Relaxed structures from a DFT study of S at the Σ9 (221)[1-10] symmetric tilt grain boundary in fcc Ir

They can include metastable forms and reference structures, such as a clean host or a free molecule. Learned potentials proposed many of the starting structures, and made any amorphous part.

A periodic cell (Ir151S), relaxed in r2SCAN with the first 24 atoms held:
152
Lattice="5.4376 8.1564 0 -5.4376 8.1564 0 0 0 24.9579" pbc="T T T"
Ir -3.399 6.175 0.545
Ir -0.68 6.175 0.545
Ir 2.039 6.175 0.545
Ir -0.68 14.331 0.545
Ir -4.758 8.354 1.165
Ir -2.039 8.355 1.165
Ir 0.68 8.355 1.165
Ir 3.399 8.355 1.165
Ir -0.68 2.534 1.722
Ir -3.399 10.689 1.722
Ir -0.68 10.69 1.722
Ir 2.039 10.69 1.722
Ir -2.039 6.612 23.236
Ir 0.68 6.612 23.236
Ir 3.399 6.612 23.236
Ir 0.68 14.768 23.236
Ir -0.68 4.277 23.792
Ir 2.039 4.277 23.792
Ir -0.68 12.433 23.792
Ir 2.039 12.433 23.792
Ir 0.68 2.096 24.413
Ir -2.039 10.253 24.413
Ir 0.68 10.253 24.413
Ir 3.399 10.253 24.413
Ir -2.039 4.756 2.401
Ir 0.679 4.755 2.403
Ir -2.041 12.915 2.415
Ir 0.678 12.913 2.395
Ir -3.399 7.021 3.052
Ir -0.68 7.022 3.054
Ir 2.038 7.021 3.052
Ir -0.681 15.178 3.051
Ir 0.678 1.138 3.67
Ir -2.039 9.294 3.675
Ir 0.679 9.296 3.67
Ir 3.397 9.296 3.677
Ir -0.682 3.395 4.301
Ir 2.03 3.386 4.308
Ir -0.672 11.544 4.307
Ir 2.039 11.551 4.298
Ir -2.04 5.664 4.972
Ir 0.678 5.667 4.973
Ir 3.395 5.657 4.954
Ir 0.677 13.82 4.964
Ir -3.399 7.946 5.598
Ir -0.679 7.947 5.6
Ir 2.04 7.95 5.602
Ir 4.754 7.946 5.597
Ir 0.686 2.037 6.231
Ir -2.04 10.196 6.235
Ir 0.675 10.192 6.227
Ir 3.398 10.193 6.231
Ir -0.682 4.284 6.87
Ir 2.038 4.288 6.871
Ir -0.684 12.444 6.874
Ir 2.032 12.44 6.868
Ir -2.038 6.562 7.499
Ir 0.693 6.576 7.513
Ir 3.386 6.566 7.483
Ir 0.659 14.717 7.486
Ir 4.755 8.845 8.136
Ir -3.388 8.833 8.165
Ir -0.678 8.836 8.166
Ir 2.032 8.83 8.18
Ir 0.673 2.932 8.792
Ir -2.042 11.091 8.789
Ir 0.676 11.09 8.786
Ir 3.382 11.07 8.787
Ir -3.395 5.211 9.416
Ir -0.677 5.203 9.418
Ir 2.031 5.222 9.413
Ir -0.707 13.361 9.404
Ir -4.688 7.46 10.017
Ir -2.015 7.471 10.081
Ir 0.652 7.465 10.054
S 3.956 7.584 10.594
Ir -0.691 1.58 10.745
Ir -3.385 9.707 10.746
Ir 2.007 9.728 10.732
Ir -0.677 9.694 10.759
Ir -2.033 3.872 11.3
Ir 0.68 3.873 11.305
Ir -2.064 12.035 11.287
Ir 0.688 12.016 11.306
Ir -3.383 6.036 11.944
Ir 2.017 6.033 11.937
Ir -0.67 6.053 11.935
Ir -0.669 14.145 11.989
Ir 0.683 1.978 13.028
Ir -2.04 10.137 13.023
Ir 0.677 10.132 13.03
Ir 3.393 10.141 13.029
Ir -3.4 7.956 13.647
Ir -0.68 7.959 13.645
Ir 2.034 7.955 13.644
Ir 4.756 7.948 13.693
Ir -2.038 5.626 14.211
Ir 0.681 5.627 14.214
Ir 3.394 5.63 14.223
Ir 0.691 13.785 14.242
Ir -0.679 3.395 14.882
Ir 2.037 3.394 14.884
Ir -0.68 11.551 14.887
Ir 2.04 11.55 14.886
Ir 0.68 1.131 15.544
Ir -2.039 9.29 15.538
Ir 0.68 9.288 15.544
Ir 3.396 9.293 15.543
Ir -3.393 7.019 16.169
Ir -0.678 7.012 16.159
Ir 2.042 7.016 16.167
Ir -0.676 15.169 16.178
Ir -2.038 4.756 16.788
Ir 0.679 4.757 16.784
Ir -2.039 12.913 16.788
Ir 0.682 12.911 16.792
Ir -0.68 2.49 17.46
Ir -3.398 10.648 17.46
Ir -0.68 10.648 17.459
Ir 2.038 10.648 17.461
Ir -4.756 8.363 18.09
Ir -2.037 8.363 18.086
Ir 0.679 8.363 18.089
Ir 3.398 8.363 18.089
Ir -3.397 6.116 18.723
Ir -0.679 6.116 18.721
Ir 2.038 6.116 18.722
Ir -0.68 14.272 18.727
Ir -2.038 3.871 19.359
Ir 0.68 3.871 19.357
Ir -2.038 12.027 19.36
Ir 0.68 12.028 19.362
Ir -0.679 1.586 19.986
Ir -3.398 9.744 19.985
Ir -0.68 9.744 19.987
Ir 2.039 9.743 19.987
Ir -4.758 7.474 20.656
Ir -2.038 7.475 20.656
Ir 0.68 7.475 20.656
Ir 3.399 7.474 20.657
Ir -3.399 5.219 21.282
Ir -0.679 5.219 21.281
Ir 2.038 5.218 21.281
Ir -0.68 13.374 21.283
Ir 0.681 2.944 21.904
Ir -2.039 11.1 21.905
Ir 0.68 11.101 21.906
Ir 3.399 11.101 21.904
Ir -3.397 8.836 22.555
Ir -0.679 8.836 22.556
Ir 2.04 8.836 22.557
Ir 4.759 8.836 22.556

A periodic cell (Ir151S), relaxed in r2SCAN with the first 24 atoms held:
152
Lattice="5.4376 8.1564 0 -5.4376 8.1564 0 0 0 24.9579" pbc="T T T"
Ir -3.399 6.175 0.545
Ir -0.68 6.175 0.545
Ir 2.039 6.175 0.545
Ir -0.68 14.331 0.545
Ir -4.758 8.354 1.165
Ir -2.039 8.355 1.165
Ir 0.68 8.355 1.165
Ir 3.399 8.355 1.165
Ir -0.68 2.534 1.722
Ir -3.399 10.689 1.722
Ir -0.68 10.69 1.722
Ir 2.039 10.69 1.722
Ir -2.039 6.612 23.236
Ir 0.68 6.612 23.236
Ir 3.399 6.612 23.236
Ir 0.68 14.768 23.236
Ir -0.68 4.277 23.792
Ir 2.039 4.277 23.792
Ir -0.68 12.433 23.792
Ir 2.039 12.433 23.792
Ir 0.68 2.096 24.413
Ir -2.039 10.253 24.413
Ir 0.68 10.253 24.413
Ir 3.399 10.253 24.413
Ir -2.04 4.753 2.4
Ir 0.68 4.753 2.4
Ir -2.04 12.91 2.396
Ir 0.68 12.909 2.396
Ir -3.398 7.017 3.05
Ir -0.68 7.015 3.052
Ir 2.039 7.016 3.05
Ir -0.68 15.172 3.054
Ir 0.678 1.137 3.671
Ir -2.044 9.287 3.675
Ir 0.683 9.287 3.675
Ir 3.4 9.293 3.671
Ir -0.681 3.39 4.302
Ir 2.038 3.392 4.304
Ir -0.681 11.543 4.292
Ir 2.038 11.548 4.304
Ir -2.04 5.654 4.97
Ir 0.678 5.655 4.969
Ir 3.402 5.655 4.968
Ir 0.676 13.812 4.969
Ir -3.388 7.946 5.586
Ir -0.679 7.947 5.592
Ir 2.03 7.947 5.585
Ir 4.758 7.943 5.589
Ir 0.68 2.029 6.236
Ir -2.039 10.186 6.232
Ir 0.68 10.185 6.232
Ir 3.398 10.186 6.235
Ir -0.68 4.275 6.87
Ir 2.061 4.277 6.878
Ir -0.681 12.429 6.888
Ir 2.016 12.433 6.879
Ir -2.039 6.565 7.488
Ir 0.68 6.564 7.487
Ir 3.388 6.569 7.466
Ir 0.692 14.725 7.467
Ir -3.412 8.815 8.17
Ir -0.68 8.827 8.164
Ir 2.05 8.815 8.169
Ir 4.757 8.8 8.161
Ir 0.681 2.916 8.797
Ir -2.045 11.063 8.772
Ir 0.685 11.063 8.772
Ir 3.398 11.073 8.796
Ir -3.345 5.205 9.403
Ir -0.68 5.207 9.412
Ir 1.983 5.204 9.404
S -0.683 13.608 9.937
Ir -4.741 7.45 10.056
Ir -2.036 7.475 10.07
Ir 0.677 7.475 10.071
Ir 3.381 7.451 10.056
Ir -0.68 9.723 10.736
Ir -0.679 1.526 10.758
Ir -3.391 9.697 10.764
Ir 2.031 9.697 10.765
Ir -2.061 12.021 11.25
Ir -2.029 3.864 11.302
Ir 0.668 3.864 11.303
Ir 0.702 12.02 11.25
Ir -3.391 6.037 11.938
Ir -0.68 6.049 11.936
Ir 2.03 6.038 11.938
Ir -0.68 14.209 12.074
Ir 0.685 1.994 13.029
Ir -2.031 10.147 13.022
Ir 0.67 10.149 13.023
Ir 3.393 10.152 13.029
Ir -3.4 7.966 13.643
Ir -0.681 7.962 13.644
Ir 2.039 7.967 13.642
Ir 4.757 8.004 13.671
Ir -2.036 5.639 14.214
Ir 0.672 5.639 14.214
Ir 3.372 5.647 14.252
Ir 0.702 13.801 14.251
Ir -0.681 3.409 14.888
Ir 2.041 3.41 14.884
Ir -0.681 11.567 14.881
Ir 2.034 11.566 14.885
Ir 0.683 1.151 15.545
Ir -2.04 9.302 15.537
Ir 0.677 9.301 15.537
Ir 3.393 9.308 15.545
Ir -3.396 7.032 16.168
Ir -0.68 7.029 16.164
Ir 2.036 7.033 16.168
Ir -0.68 15.187 16.173
Ir -2.039 4.768 16.789
Ir 0.679 4.768 16.79
Ir -2.039 12.924 16.794
Ir 0.678 12.925 16.794
Ir -0.68 2.501 17.461
Ir -3.397 10.658 17.461
Ir -0.68 10.657 17.46
Ir 2.037 10.658 17.461
Ir -4.757 8.373 18.09
Ir -2.039 8.373 18.088
Ir 0.677 8.373 18.088
Ir 3.396 8.373 18.09
Ir -3.398 6.125 18.724
Ir -0.68 6.124 18.721
Ir 2.038 6.126 18.724
Ir -0.68 14.282 18.726
Ir -2.039 3.879 19.359
Ir 0.679 3.879 19.359
Ir -2.039 12.035 19.363
Ir 0.678 12.035 19.363
Ir -0.68 1.593 19.987
Ir -3.398 9.75 19.987
Ir -0.68 9.751 19.989
Ir 2.038 9.751 19.987
Ir -4.759 7.481 20.657
Ir -2.04 7.48 20.656
Ir 0.679 7.48 20.656
Ir 3.398 7.481 20.657
Ir -3.399 5.223 21.282
Ir -0.681 5.224 21.282
Ir 2.038 5.223 21.282
Ir -0.681 13.38 21.283
Ir 0.68 2.947 21.904
Ir -2.039 11.104 21.906
Ir 0.68 11.104 21.906
Ir 3.399 11.104 21.904
Ir -3.398 8.838 22.557
Ir -0.679 8.838 22.557
Ir 2.04 8.838 22.557
Ir 4.758 8.838 22.557

A slab (Ir152S), relaxed in r2SCAN with the first 24 atoms held:
153
Lattice="5.4376 8.1564 0 -5.4376 8.1564 0 0 0 36.75" pbc="T T F"
Ir -2.041 6.624 16.655
Ir 0.678 6.623 16.655
Ir 3.397 6.624 16.655
Ir 0.678 14.78 16.655
Ir -0.682 4.281 17.218
Ir 2.037 4.28 17.218
Ir -0.681 12.437 17.218
Ir 2.037 12.437 17.218
Ir 0.678 2.099 17.826
Ir -2.041 10.255 17.826
Ir 0.678 10.255 17.826
Ir 3.397 10.255 17.826
Ir -3.401 6.177 18.92
Ir -0.682 6.177 18.92
Ir 2.037 6.177 18.92
Ir -0.681 14.333 18.92
Ir -4.76 8.358 19.527
Ir -2.041 8.359 19.527
Ir 0.678 8.359 19.527
Ir 3.397 8.359 19.527
Ir -0.682 2.546 20.09
Ir -3.401 10.701 20.09
Ir -0.681 10.702 20.09
Ir 2.037 10.702 20.09
S -3.399 9.053 4.997
Ir 0.624 1.964 6.46
Ir -1.983 10.117 6.458
Ir 0.693 10.104 6.511
Ir 3.384 10.103 6.512
Ir -3.402 7.886 6.995
Ir -0.63 7.904 7.09
Ir 2.037 7.917 7.086
Ir 4.703 7.904 7.09
Ir -2.039 5.714 7.701
Ir 0.677 5.695 7.705
Ir 3.393 5.695 7.705
Ir 0.672 13.871 7.702
Ir -0.683 3.444 8.21
Ir 2.037 3.421 8.23
Ir -0.682 11.6 8.21
Ir 2.036 11.603 8.22
Ir 0.681 1.14 8.952
Ir -2.042 9.297 8.952
Ir 0.678 9.306 8.967
Ir 3.398 9.306 8.968
Ir -3.399 7.025 9.578
Ir -0.68 7.01 9.603
Ir 2.037 7.004 9.609
Ir -0.681 15.166 9.603
Ir 0.679 4.737 10.197
Ir -2.047 4.758 10.207
Ir -2.038 12.894 10.196
Ir 0.689 12.914 10.208
Ir -0.684 2.49 10.854
Ir -3.4 10.641 10.855
Ir -0.679 10.646 10.854
Ir 2.038 10.652 10.86
Ir -4.762 8.372 11.476
Ir -2.041 8.372 11.476
Ir 0.677 8.376 11.479
Ir 3.395 8.376 11.478
Ir -0.682 6.124 12.145
Ir 2.038 6.121 12.146
Ir -0.681 14.281 12.146
Ir -3.401 6.121 12.155
Ir -2.036 3.879 12.763
Ir 0.681 3.879 12.761
Ir -2.042 12.036 12.761
Ir 0.674 12.036 12.763
Ir -0.681 1.597 13.401
Ir -3.4 9.752 13.398
Ir -0.682 9.753 13.401
Ir 2.037 9.753 13.401
Ir -4.76 7.481 14.068
Ir -2.042 7.481 14.068
Ir 0.677 7.479 14.07
Ir 3.396 7.479 14.071
Ir -3.401 5.226 14.694
Ir -0.681 5.225 14.696
Ir 2.036 5.224 14.695
Ir -0.684 13.381 14.697
Ir 0.679 2.955 15.317
Ir -2.041 11.112 15.317
Ir 0.678 11.111 15.317
Ir 3.397 11.112 15.318
Ir -3.401 8.847 15.96
Ir -0.681 8.847 15.962
Ir 2.037 8.846 15.961
Ir 4.755 8.847 15.962
Ir -2.041 4.768 20.785
Ir 0.678 4.768 20.785
Ir -2.041 12.925 20.785
Ir 0.678 12.925 20.785
Ir -3.4 7.034 21.428
Ir -0.681 7.034 21.428
Ir 2.038 7.034 21.428
Ir -0.681 15.19 21.428
Ir 0.678 1.146 22.05
Ir -2.041 9.303 22.05
Ir 0.677 9.303 22.05
Ir 3.397 9.303 22.05
Ir -0.682 3.399 22.676
Ir 2.038 3.399 22.676
Ir -0.681 11.556 22.676
Ir 2.037 11.556 22.676
Ir -2.04 5.675 23.345
Ir 0.679 5.675 23.345
Ir 3.397 5.675 23.345
Ir 0.679 13.831 23.345
Ir -3.398 7.961 23.983
Ir -0.68 7.961 23.983
Ir 2.039 7.961 23.983
Ir 4.758 7.961 23.983
Ir 0.679 2.046 24.601
Ir -2.04 10.202 24.601
Ir 0.679 10.202 24.601
Ir 3.397 10.202 24.601
Ir -0.682 4.298 25.27
Ir 2.037 4.299 25.27
Ir -0.682 12.455 25.27
Ir 2.037 12.455 25.27
Ir -2.04 6.569 25.886
Ir 0.679 6.569 25.886
Ir 3.398 6.569 25.886
Ir 0.679 14.725 25.886
Ir -3.397 8.82 26.549
Ir -0.678 8.82 26.549
Ir 2.041 8.82 26.548
Ir 4.76 8.82 26.549
Ir 0.68 2.929 27.143
Ir -2.039 11.085 27.143
Ir 0.68 11.085 27.143
Ir 3.399 11.085 27.143
Ir -3.398 5.223 27.783
Ir -0.679 5.223 27.783
Ir 2.04 5.223 27.783
Ir -0.679 13.38 27.783
Ir -4.759 7.517 28.538
Ir -2.04 7.516 28.538
Ir 0.679 7.516 28.538
Ir 3.397 7.517 28.538
Ir -0.683 1.63 29.047
Ir -3.401 9.786 29.047
Ir -0.683 9.786 29.047
Ir 2.036 9.786 29.047
Ir -2.041 3.847 29.662
Ir 0.678 3.847 29.662
Ir -2.041 12.003 29.662
Ir 0.678 12.003 29.662
Ir -3.399 6.022 30.244
Ir -0.68 6.022 30.244
Ir 2.039 6.022 30.244
Ir -0.68 14.178 30.244

A slab (Ir152S), relaxed in r2SCAN with the first 24 atoms held:
153
Lattice="5.4376 8.1564 0 -5.4376 8.1564 0 0 0 36.75" pbc="T T F"
Ir -2.041 6.624 16.655
Ir 0.678 6.623 16.655
Ir 3.397 6.624 16.655
Ir 0.678 14.78 16.655
Ir -0.682 4.281 17.218
Ir 2.037 4.28 17.218
Ir -0.681 12.437 17.218
Ir 2.037 12.437 17.218
Ir 0.678 2.099 17.826
Ir -2.041 10.255 17.826
Ir 0.678 10.255 17.826
Ir 3.397 10.255 17.826
Ir -3.401 6.177 18.92
Ir -0.682 6.177 18.92
Ir 2.037 6.177 18.92
Ir -0.681 14.333 18.92
Ir -4.76 8.358 19.527
Ir -2.041 8.359 19.527
Ir 0.678 8.359 19.527
Ir 3.397 8.359 19.527
Ir -0.682 2.546 20.09
Ir -3.401 10.701 20.09
Ir -0.681 10.702 20.09
Ir 2.037 10.702 20.09
S -3.397 10.529 4.78
Ir 0.612 1.97 6.413
Ir -1.971 10.125 6.414
Ir 0.696 10.099 6.51
Ir 3.385 10.097 6.51
Ir -3.398 7.901 7.103
Ir -0.678 7.927 7.081
Ir 2.039 7.918 7.087
Ir 4.758 7.927 7.081
Ir -2.038 5.714 7.7
Ir 0.682 5.703 7.708
Ir 3.393 5.705 7.707
Ir 0.674 13.87 7.7
Ir -0.675 3.437 8.207
Ir -0.687 11.594 8.205
Ir 2.039 11.598 8.21
Ir 2.039 3.436 8.264
Ir 0.686 1.149 8.945
Ir -2.043 9.306 8.946
Ir 0.681 9.301 8.971
Ir 3.4 9.301 8.97
Ir -3.398 7.022 9.604
Ir -0.682 7.014 9.6
Ir 2.04 7.005 9.604
Ir -0.677 15.171 9.599
Ir -2.037 4.741 10.195
Ir 0.678 4.739 10.201
Ir -2.033 12.894 10.201
Ir 0.682 12.898 10.195
Ir -0.68 2.489 10.858
Ir -3.398 10.636 10.863
Ir -0.677 10.646 10.858
Ir 2.04 10.647 10.861
Ir -4.76 8.371 11.496
Ir -2.04 8.371 11.496
Ir 0.676 8.374 11.479
Ir 3.398 8.374 11.479
Ir -3.399 6.118 12.137
Ir -0.678 6.12 12.143
Ir 2.039 6.12 12.145
Ir -0.683 14.277 12.142
Ir -2.039 3.882 12.764
Ir 0.68 3.88 12.765
Ir -2.038 12.037 12.765
Ir 0.68 12.039 12.765
Ir -0.681 1.598 13.402
Ir -3.399 9.756 13.404
Ir -0.68 9.755 13.401
Ir 2.039 9.753 13.402
Ir -4.759 7.48 14.067
Ir -2.041 7.479 14.067
Ir 0.679 7.477 14.069
Ir 3.397 7.477 14.07
Ir -3.4 5.225 14.695
Ir -0.681 5.226 14.697
Ir 2.038 5.224 14.697
Ir -0.681 13.382 14.697
Ir 0.679 2.955 15.319
Ir -2.04 11.113 15.319
Ir 0.679 11.112 15.319
Ir 3.397 11.112 15.319
Ir -3.4 8.847 15.963
Ir -0.681 8.846 15.961
Ir 2.038 8.845 15.96
Ir 4.756 8.846 15.96
Ir -2.041 4.768 20.785
Ir 0.678 4.768 20.785
Ir -2.041 12.925 20.785
Ir 0.678 12.925 20.785
Ir -3.399 7.034 21.427
Ir -0.681 7.034 21.427
Ir 2.038 7.034 21.427
Ir -0.681 15.19 21.427
Ir 0.678 1.146 22.05
Ir -2.041 9.303 22.049
Ir 0.678 9.303 22.05
Ir 3.396 9.303 22.05
Ir -0.682 3.399 22.675
Ir 2.037 3.4 22.675
Ir -0.681 11.556 22.676
Ir 2.037 11.556 22.676
Ir -2.04 5.674 23.345
Ir 0.679 5.674 23.345
Ir 3.398 5.674 23.345
Ir 0.679 13.831 23.345
Ir -3.398 7.961 23.982
Ir -0.68 7.961 23.982
Ir 2.039 7.961 23.982
Ir 4.758 7.961 23.982
Ir 0.679 2.045 24.6
Ir -2.04 10.202 24.6
Ir 0.679 10.202 24.601
Ir 3.398 10.202 24.601
Ir -0.682 4.298 25.269
Ir 2.037 4.298 25.269
Ir -0.682 12.455 25.269
Ir 2.037 12.455 25.269
Ir -2.04 6.568 25.885
Ir 0.679 6.568 25.885
Ir 3.398 6.568 25.885
Ir 0.679 14.725 25.885
Ir -3.397 8.82 26.548
Ir -0.678 8.82 26.548
Ir 2.041 8.82 26.548
Ir 4.76 8.82 26.548
Ir 0.68 2.928 27.142
Ir -2.039 11.085 27.142
Ir 0.68 11.085 27.142
Ir 3.399 11.085 27.142
Ir -3.398 5.223 27.783
Ir -0.679 5.223 27.783
Ir 2.04 5.223 27.783
Ir -0.679 13.379 27.783
Ir -4.759 7.516 28.537
Ir -2.04 7.516 28.537
Ir 0.679 7.516 28.537
Ir 3.397 7.516 28.537
Ir -0.682 1.629 29.046
Ir -3.401 9.786 29.046
Ir -0.682 9.786 29.046
Ir 2.036 9.786 29.046
Ir -2.04 3.846 29.661
Ir 0.678 3.846 29.661
Ir -2.04 12.003 29.661
Ir 0.678 12.003 29.661
Ir -3.399 6.022 30.244
Ir -0.68 6.022 30.244
Ir 2.039 6.022 30.243
Ir -0.68 14.178 30.243

A slab (Ir152S), relaxed in r2SCAN with the first 24 atoms held:
153
Lattice="5.4376 8.1564 0 -5.4376 8.1564 0 0 0 36.75" pbc="T T F"
Ir -2.041 6.624 16.655
Ir 0.678 6.623 16.655
Ir 3.397 6.624 16.655
Ir 0.678 14.78 16.655
Ir -0.682 4.281 17.218
Ir 2.037 4.28 17.218
Ir -0.681 12.437 17.218
Ir 2.037 12.437 17.218
Ir 0.678 2.099 17.826
Ir -2.041 10.255 17.826
Ir 0.678 10.255 17.826
Ir 3.397 10.255 17.826
Ir -3.401 6.177 18.92
Ir -0.682 6.177 18.92
Ir 2.037 6.177 18.92
Ir -0.681 14.333 18.92
Ir -4.76 8.358 19.527
Ir -2.041 8.359 19.527
Ir 0.678 8.359 19.527
Ir 3.397 8.359 19.527
Ir -0.682 2.546 20.09
Ir -3.401 10.701 20.09
Ir -0.681 10.702 20.09
Ir 2.037 10.702 20.09
S -4.755 8.223 5.2
Ir 0.683 1.979 6.481
Ir -1.992 10.123 6.506
Ir 0.683 10.098 6.515
Ir 3.357 10.124 6.506
Ir -3.363 7.866 6.999
Ir 4.727 7.867 6.999
Ir -0.67 7.918 7.087
Ir 2.034 7.917 7.087
Ir -2.027 5.691 7.705
Ir 0.681 5.694 7.704
Ir 3.388 5.692 7.706
Ir 0.681 13.816 7.716
Ir -0.674 3.422 8.197
Ir 2.036 3.422 8.197
Ir -0.687 11.581 8.235
Ir 2.05 11.58 8.236
Ir 0.683 1.141 8.981
Ir -2.047 9.284 8.956
Ir 0.683 9.287 8.967
Ir 3.414 9.284 8.955
Ir -3.403 7.013 9.586
Ir -0.681 7.002 9.609
Ir 2.045 7.003 9.608
Ir -0.67 15.169 9.586
Ir -2.041 4.746 10.209
Ir 0.684 4.74 10.201
Ir -2.028 12.902 10.209
Ir 0.684 12.897 10.197
Ir -0.681 2.487 10.855
Ir -3.393 10.643 10.855
Ir -0.675 10.643 10.868
Ir 2.039 10.642 10.869
Ir -4.758 8.369 11.481
Ir -2.039 8.373 11.474
Ir 0.68 8.373 11.479
Ir 3.399 8.373 11.475
Ir -0.68 6.12 12.148
Ir 2.041 6.12 12.146
Ir -3.398 6.122 12.152
Ir -0.678 14.278 12.152
Ir -2.034 3.877 12.763
Ir 0.682 3.879 12.762
Ir -2.041 12.033 12.763
Ir 0.681 12.033 12.759
Ir -0.679 1.594 13.399
Ir -3.398 9.75 13.4
Ir -0.68 9.748 13.404
Ir 2.041 9.748 13.405
Ir -4.758 7.476 14.069
Ir -2.039 7.477 14.072
Ir 0.679 7.477 14.074
Ir 3.398 7.476 14.072
Ir -3.4 5.221 14.694
Ir -0.68 5.223 14.696
Ir 2.037 5.222 14.696
Ir -0.68 13.378 14.695
Ir 0.679 2.954 15.319
Ir -2.04 11.11 15.32
Ir 0.68 11.109 15.318
Ir 3.399 11.111 15.32
Ir -3.4 8.846 15.961
Ir -0.681 8.846 15.964
Ir 2.038 8.845 15.964
Ir 4.757 8.846 15.96
Ir -2.041 4.768 20.785
Ir 0.678 4.768 20.784
Ir -2.041 12.924 20.784
Ir 0.678 12.924 20.785
Ir -3.399 7.033 21.427
Ir -0.681 7.033 21.427
Ir 2.038 7.033 21.427
Ir -0.681 15.189 21.427
Ir 0.678 1.145 22.049
Ir -2.041 9.302 22.049
Ir 0.678 9.302 22.049
Ir 3.397 9.302 22.049
Ir -0.681 3.398 22.675
Ir 2.038 3.398 22.675
Ir -0.681 11.555 22.675
Ir 2.038 11.555 22.675
Ir -2.04 5.673 23.344
Ir 0.679 5.673 23.344
Ir 3.398 5.673 23.344
Ir 0.679 13.829 23.344
Ir -3.398 7.96 23.981
Ir -0.679 7.96 23.981
Ir 2.04 7.96 23.981
Ir 4.758 7.96 23.981
Ir 0.679 2.044 24.6
Ir -2.04 10.2 24.6
Ir 0.679 10.2 24.599
Ir 3.398 10.2 24.6
Ir -0.682 4.296 25.268
Ir 2.037 4.296 25.268
Ir -0.682 12.453 25.268
Ir 2.037 12.453 25.268
Ir -2.039 6.566 25.884
Ir 0.68 6.566 25.884
Ir 3.399 6.566 25.884
Ir 0.68 14.723 25.884
Ir -3.396 8.818 26.546
Ir -0.677 8.818 26.546
Ir 2.041 8.818 26.546
Ir 4.76 8.818 26.546
Ir 0.68 2.926 27.141
Ir -2.038 11.083 27.141
Ir 0.68 11.083 27.141
Ir 3.399 11.083 27.141
Ir -3.397 5.22 27.781
Ir -0.678 5.22 27.781
Ir 2.04 5.22 27.781
Ir -0.678 13.376 27.781
Ir -4.759 7.513 28.535
Ir -2.04 7.513 28.535
Ir 0.679 7.513 28.535
Ir 3.398 7.513 28.535
Ir -0.682 1.626 29.045
Ir -3.401 9.783 29.045
Ir -0.682 9.783 29.045
Ir 2.037 9.783 29.045
Ir -2.04 3.843 29.66
Ir 0.679 3.843 29.66
Ir -2.04 12 29.66
Ir 0.679 12 29.66
Ir -3.398 6.019 30.242
Ir -0.679 6.019 30.242
Ir 2.04 6.019 30.242
Ir -0.679 14.176 30.242
